Relaxed surfaces of Sc6As5S (C2/m)

Miller indices refer to the conventional cell with roughly a = 6.7 Å, b = 11.5 Å, c = 6.7 Å, beta = 109.5°. A slab's termination, or an adsorbate's site, needn't be the most stable one. Unless it was free, the lattice is the bulk crystal's, which may come from another functional.

A (10-1) slab (15 As, 3 S and 18 Sc atoms), relaxed in RPBE:
36
Lattice="7.7691 0 0 0 11.6557 0 0 0 20.3999" pbc="T T F"
As 1.937 1.947 7.343
As 5.839 1.954 7.325
As 1.948 5.828 7.279
As 1.937 9.709 7.343
As 5.839 9.702 7.325
S 5.827 5.828 7.472
Sc 0.009 0 7.614
Sc 3.883 0 7.557
Sc 0.008 3.88 7.573
Sc 3.885 3.881 7.573
Sc 0.008 7.776 7.573
Sc 3.885 7.775 7.573
S 0.004 0 10.2
As 3.888 0 10.2
Sc 1.946 1.94 10.204
Sc 5.83 1.94 10.195
As 0.004 3.885 10.2
As 3.888 3.883 10.2
Sc 1.952 5.828 10.182
Sc 5.824 5.828 10.218
As 0.004 7.771 10.2
As 3.888 7.773 10.2
Sc 1.946 9.716 10.204
Sc 5.83 9.716 10.195
Sc 3.894 0 12.843
Sc 7.767 0 12.786
Sc -0.001 3.88 12.827
Sc 3.892 3.881 12.827
Sc -0.001 7.776 12.827
Sc 3.892 7.775 12.827
S 1.949 5.828 12.928
As 5.839 1.947 13.057
As 1.937 1.954 13.075
As 5.828 5.828 13.121
As 1.937 9.702 13.075
As 5.839 9.709 13.057

A (10-1) slab with N added as an adsorbate (15 As, 1 N, 3 S and 18 Sc atoms), relaxed in RPBE with the first 24 atoms held:
37
Lattice="7.7691 0 0 0 11.6557 0 0 0 20.3999" pbc="T T F"
As 1.948 5.828 6.029
As 1.937 1.947 6.093
As 5.839 1.954 6.075
As 1.937 9.709 6.093
As 5.839 9.702 6.075
S 5.827 5.828 6.222
Sc 3.883 0 6.307
Sc 0.008 3.88 6.323
Sc 3.885 3.881 6.323
Sc 0.008 7.776 6.323
Sc 3.885 7.775 6.323
Sc 0.009 0 6.364
S 0.004 0 8.95
As 3.888 0 8.95
Sc 5.83 1.94 8.945
As 0.004 3.885 8.95
As 3.888 3.883 8.95
Sc 1.952 5.828 8.932
As 0.004 7.771 8.95
As 3.888 7.773 8.95
Sc 5.83 9.716 8.945
Sc 1.946 1.94 8.954
Sc 5.824 5.828 8.968
Sc 1.946 9.716 8.954
Sc 7.671 0.068 11.534
Sc 3.999 0.069 11.594
Sc 3.9 3.891 11.578
Sc 7.764 3.893 11.577
S 1.95 5.597 11.551
Sc 0.155 7.789 11.711
Sc 3.729 7.789 11.713
As 1.939 1.935 11.764
As 5.842 1.992 11.827
As 5.843 9.702 11.796
As 5.827 5.83 11.862
As 1.938 10.017 11.88
N 1.942 8.259 12.584

A (131) slab (15 As, 3 S and 18 Sc atoms), relaxed in RPBE:
36
Lattice="8.686 0 0 3.4732 10.4297 0 0 0 20.4043" pbc="T T F"
As 3.488 1.733 7.348
As 6.936 3.484 7.326
As 1.745 5.229 7.294
As 8.681 8.693 7.335
As 3.471 10.417 7.329
Sc 0.87 2.609 7.545
S 5.218 6.956 7.482
Sc 6.08 0.87 7.618
Sc 4.337 4.339 7.576
Sc 7.82 6.085 7.577
Sc 11.287 7.825 7.576
Sc 6.088 9.568 7.591
Sc 0 0.002 10.197
S 6.081 0.87 10.202
Sc 3.476 1.738 10.207
As 9.553 2.606 10.188
Sc 6.956 3.479 10.196
As 4.345 4.343 10.202
Sc 1.737 5.215 10.184
As 7.818 6.085 10.202
Sc 5.212 6.956 10.22
As 11.29 7.827 10.202
Sc 8.679 8.691 10.209
As 6.083 9.564 10.216
Sc 6.082 0.871 12.786
Sc 9.547 2.602 12.813
Sc 4.349 4.346 12.828
Sc 7.815 6.085 12.828
Sc 2.612 7.831 12.828
S 10.418 5.214 12.922
Sc 6.079 9.561 12.859
As 8.674 0.007 13.057
As 3.479 1.753 13.075
As 6.954 3.477 13.069
As 5.204 6.941 13.11
As 8.699 8.687 13.078

A (131) slab with N added as an adsorbate (15 As, 1 N, 3 S and 18 Sc atoms), relaxed in RPBE with the first 24 atoms held:
37
Lattice="8.686 0 0 3.4732 10.4297 0 0 0 20.4043" pbc="T T F"
As 1.745 5.229 6.044
As 3.488 1.733 6.098
As 6.936 3.484 6.076
As 8.681 8.693 6.085
As 3.471 10.417 6.079
S 5.218 6.956 6.232
Sc 0.87 2.609 6.295
Sc 4.337 4.339 6.326
Sc 7.82 6.085 6.327
Sc 11.287 7.825 6.326
Sc 6.088 9.568 6.341
Sc 6.08 0.87 6.368
Sc 0 0.002 8.947
As 9.553 2.606 8.938
Sc 6.956 3.479 8.946
Sc 1.737 5.215 8.934
S 6.081 0.87 8.952
Sc 3.476 1.738 8.957
As 4.345 4.343 8.952
As 7.818 6.085 8.952
Sc 5.212 6.956 8.97
As 11.29 7.827 8.952
Sc 8.679 8.691 8.959
As 6.083 9.564 8.966
Sc 6.123 1.028 11.531
S 1.85 5.003 11.547
Sc 0.876 2.57 11.564
Sc 4.381 4.334 11.581
Sc 5.908 9.553 11.612
Sc 7.951 6.211 11.718
Sc 11.137 7.746 11.708
As 8.603 0.001 11.821
As 3.48 1.725 11.777
As 7.012 3.541 11.824
As 5.19 6.925 11.858
As 8.549 8.987 11.876
N 9.336 7.422 12.6
